Relaxed structures: Pm-3n V3Sn(100) on P63mc CdS(11-20)

2 cells of V3Sn(100) on 1 of CdS(11-20), with [01-1] along [0001]; the film is strained by +3.1% and −3.0% in the plane and +0.2% along its normal. The learned potential PET-MAD placed the film on the substrate, for up to three pairs of terminations. DFT then relaxed up to 6 Å on each side of the interface, with the rest of the substrate held and the rest of the film rigid, and the same atoms of each slab alone.

The interface (18 Cd, 18 S, 10 Sn and 30 V atoms), relaxed in r2SCAN+rVV10:
76
Lattice="6.7608 0 0 0 7.1867 0 0 0 43.2" pbc="T T F"
S 0.743 2.268 7.017
S 4.123 4.918 7.021
Cd 3.047 2.802 7.635
Cd 6.428 4.382 7.635
Cd 6.753 1.165 9.138
Cd 3.371 6.02 9.142
S 4.187 1.238 9.238
S 0.806 5.948 9.238
S 0.809 2.373 11.259
Cd 3.357 2.417 11.331
S 4.19 4.813 11.261
Cd 6.738 4.767 11.331
Cd 0.003 1.198 13.357
S 4.223 1.198 13.357
S 0.842 5.989 13.357
Cd 3.383 5.989 13.357
S 0.842 2.396 15.432
Cd 3.383 2.396 15.432
Cd 0.003 4.791 15.432
S 4.223 4.791 15.432
Cd 0.003 1.198 17.506
S 4.223 1.198 17.506
S 0.842 5.989 17.506
Cd 3.383 5.989 17.506
Cd 3.325 2.434 19.521
Cd 6.725 4.787 19.528
S 0.804 2.401 19.577
S 4.179 4.814 19.645
S 0.748 6.15 21.498
S 4.252 1.221 21.559
Cd 3.276 6.08 21.652
Cd 0.064 1.603 21.927
Cd 0.402 4.246 23.082
Cd 3.556 2.265 23.687
S 4.564 4.739 23.981
S 1.513 0.433 24.255
V 0.204 2.159 24.889
V 3.105 6.213 24.963
Sn 4.866 0.792 26.045
Sn 1.422 4.353 26.024
V 5.564 5.293 26.105
V 2.254 1.705 26.169
V 4.044 3.5 26.16
V 0.641 6.989 26.294
V 6.502 2.594 27.276
V 3.154 6.152 27.263
V 2.274 3.449 28.546
Sn 1.472 0.801 28.622
V 4.054 1.726 28.566
Sn 4.846 4.393 28.599
V 0.664 5.31 28.55
V 5.65 7.041 28.559
V 6.517 2.577 29.815
V 3.137 6.172 29.852
Sn 4.841 0.775 31.033
V 2.262 1.716 31.034
V 4.039 3.43 31.031
Sn 1.46 4.369 31.033
V 5.642 5.309 31.034
V 0.658 7.023 31.031
V 6.517 2.587 32.278
V 3.137 6.18 32.278
Sn 1.443 0.786 33.423
Sn 4.823 4.379 33.423
V 4.039 1.709 33.538
V 2.238 3.442 33.55
V 0.659 5.303 33.538
V 5.618 7.036 33.55
V 6.509 2.586 34.764
V 3.129 6.18 34.764
V 2.283 1.837 35.717
V 3.982 3.322 35.712
V 5.663 5.431 35.717
V 0.602 6.916 35.712
Sn 4.823 0.785 36.228
Sn 1.443 4.378 36.228

The strained slab of Pm-3n V3Sn(100) alone (10 Sn and 30 V atoms), relaxed in r2SCAN+rVV10:
40
Lattice="6.7608 0 0 0 7.1867 0 0 0 25.6" pbc="T T F"
V 5.751 3.365 7.164
V 3.925 5.38 7.163
Sn 4.837 0.779 7.946
Sn 1.458 4.373 7.945
V 0.796 0.045 8.309
V 2.118 1.513 8.31
V 3.922 3.375 8.503
V 5.754 5.37 8.503
V 6.523 2.589 9.375
V 3.153 6.156 9.374
V 4.071 1.686 10.666
V 2.236 3.471 10.677
V 0.678 5.271 10.68
V 5.603 7.057 10.663
Sn 1.456 0.779 10.809
Sn 4.837 4.372 10.8
V 6.517 2.592 11.961
V 3.152 6.149 11.963
Sn 4.84 0.772 13.19
V 2.261 1.713 13.191
V 4.038 3.427 13.188
Sn 1.459 4.365 13.19
V 5.641 5.306 13.191
V 0.658 7.02 13.188
V 6.516 2.583 14.435
V 3.136 6.177 14.435
Sn 1.442 0.782 15.58
Sn 4.822 4.376 15.58
V 4.038 1.706 15.695
V 2.237 3.439 15.706
V 0.658 5.299 15.695
V 5.617 7.032 15.706
V 6.508 2.583 16.921
V 3.128 6.176 16.921
V 2.282 1.834 17.874
V 3.982 3.319 17.868
V 5.662 5.427 17.874
V 0.601 6.912 17.868
Sn 4.822 0.781 18.384
Sn 1.442 4.375 18.384

The interface (18 Cd, 18 S, 10 Sn and 30 V atoms), relaxed in r2SCAN+rVV10:
76
Lattice="6.7608 0 0 0 7.1867 0 0 0 43.2" pbc="T T F"
S 0.743 2.268 6.828
S 4.123 4.918 6.832
Cd 3.047 2.802 7.447
Cd 6.428 4.382 7.447
Cd 6.753 1.165 8.95
S 0.806 5.948 9.05
Cd 3.371 6.02 8.953
S 4.187 1.238 9.05
S 0.809 2.373 11.071
Cd 3.357 2.417 11.143
S 4.19 4.813 11.073
Cd 6.738 4.767 11.143
Cd 0.003 1.198 13.169
S 4.223 1.198 13.169
S 0.842 5.989 13.169
Cd 3.383 5.989 13.169
S 0.842 2.396 15.243
Cd 3.383 2.396 15.243
Cd 0.003 4.791 15.243
S 4.223 4.791 15.243
Cd 0.003 1.198 17.318
S 4.223 1.198 17.318
S 0.842 5.989 17.318
Cd 3.383 5.989 17.318
S 0.867 2.357 19.381
Cd 3.39 2.453 19.364
Cd 0.026 4.735 19.371
S 4.255 4.822 19.369
Cd 3.376 6.159 21.302
Cd 0.037 1.088 21.413
S 4.281 1.32 21.441
S 0.864 5.885 21.457
S 1.012 2.078 23.529
S 4.04 5.312 23.604
Cd 4.093 1.938 23.882
Cd 0.544 5.171 23.853
V 1.684 0.919 25.522
V 6.578 2.76 25.519
V 5.038 4.469 25.538
V 3.165 6.354 25.53
Sn 5.822 0.056 25.601
Sn 2.421 3.647 25.744
V 4.144 1.85 26.637
V 0.744 5.465 26.637
Sn 2.443 0.052 28.012
V 6.613 0.979 28.028
Sn 5.83 3.642 28.014
V 5.034 6.307 28.016
V 1.64 2.686 28.082
V 3.254 4.602 28.073
V 4.135 1.846 29.238
V 0.754 5.444 29.236
Sn 5.828 0.054 30.483
V 1.647 0.993 30.484
V 6.631 2.705 30.483
Sn 2.447 3.647 30.483
V 5.027 4.587 30.484
V 3.251 6.298 30.483
V 4.131 1.845 31.692
V 0.75 5.439 31.692
Sn 2.442 0.049 32.888
V 1.641 2.705 32.944
Sn 5.822 3.643 32.888
V 5.022 6.298 32.944
V 6.626 0.992 32.952
V 3.246 4.586 32.952
V 4.134 1.847 34.257
V 0.754 5.44 34.257
V 6.541 2.814 35.345
V 3.161 6.408 35.345
V 1.728 0.861 35.357
V 5.108 4.454 35.357
Sn 5.821 0.045 35.523
Sn 2.44 3.638 35.523
V 4.139 1.853 36.441
V 0.759 5.446 36.441

The strained slab of Pm-3n V3Sn(100) alone (10 Sn and 30 V atoms), relaxed in r2SCAN+rVV10:
40
Lattice="6.7608 0 0 0 7.1867 0 0 0 25.6" pbc="T T F"
Sn 5.83 0.063 7.238
Sn 2.452 3.655 7.207
V 5.182 4.359 7.549
V 6.484 2.953 7.55
V 1.619 1.033 7.739
V 3.279 6.277 7.739
V 4.092 1.81 8.588
V 0.818 5.509 8.584
V 6.624 1.006 9.851
V 1.653 2.725 9.863
V 3.257 4.596 9.857
V 5.048 6.315 9.858
Sn 2.455 0.067 10.035
Sn 5.835 3.66 10.031
V 4.133 1.848 11.16
V 0.778 5.471 11.16
Sn 5.839 0.071 12.394
V 1.659 1.01 12.394
V 6.643 2.722 12.393
Sn 2.459 3.664 12.394
V 5.039 4.604 12.394
V 3.262 6.315 12.393
V 4.143 1.862 13.602
V 0.762 5.456 13.602
Sn 2.454 0.067 14.798
Sn 5.834 3.66 14.798
V 6.638 1.009 14.862
V 1.653 2.722 14.854
V 3.258 4.603 14.862
V 5.034 6.315 14.854
V 4.146 1.864 16.167
V 0.766 5.457 16.167
V 1.74 0.878 17.267
V 6.553 2.832 17.255
V 5.12 4.471 17.267
V 3.173 6.425 17.255
Sn 5.833 0.062 17.433
Sn 2.452 3.655 17.433
V 4.151 1.87 18.351
V 0.771 5.463 18.351
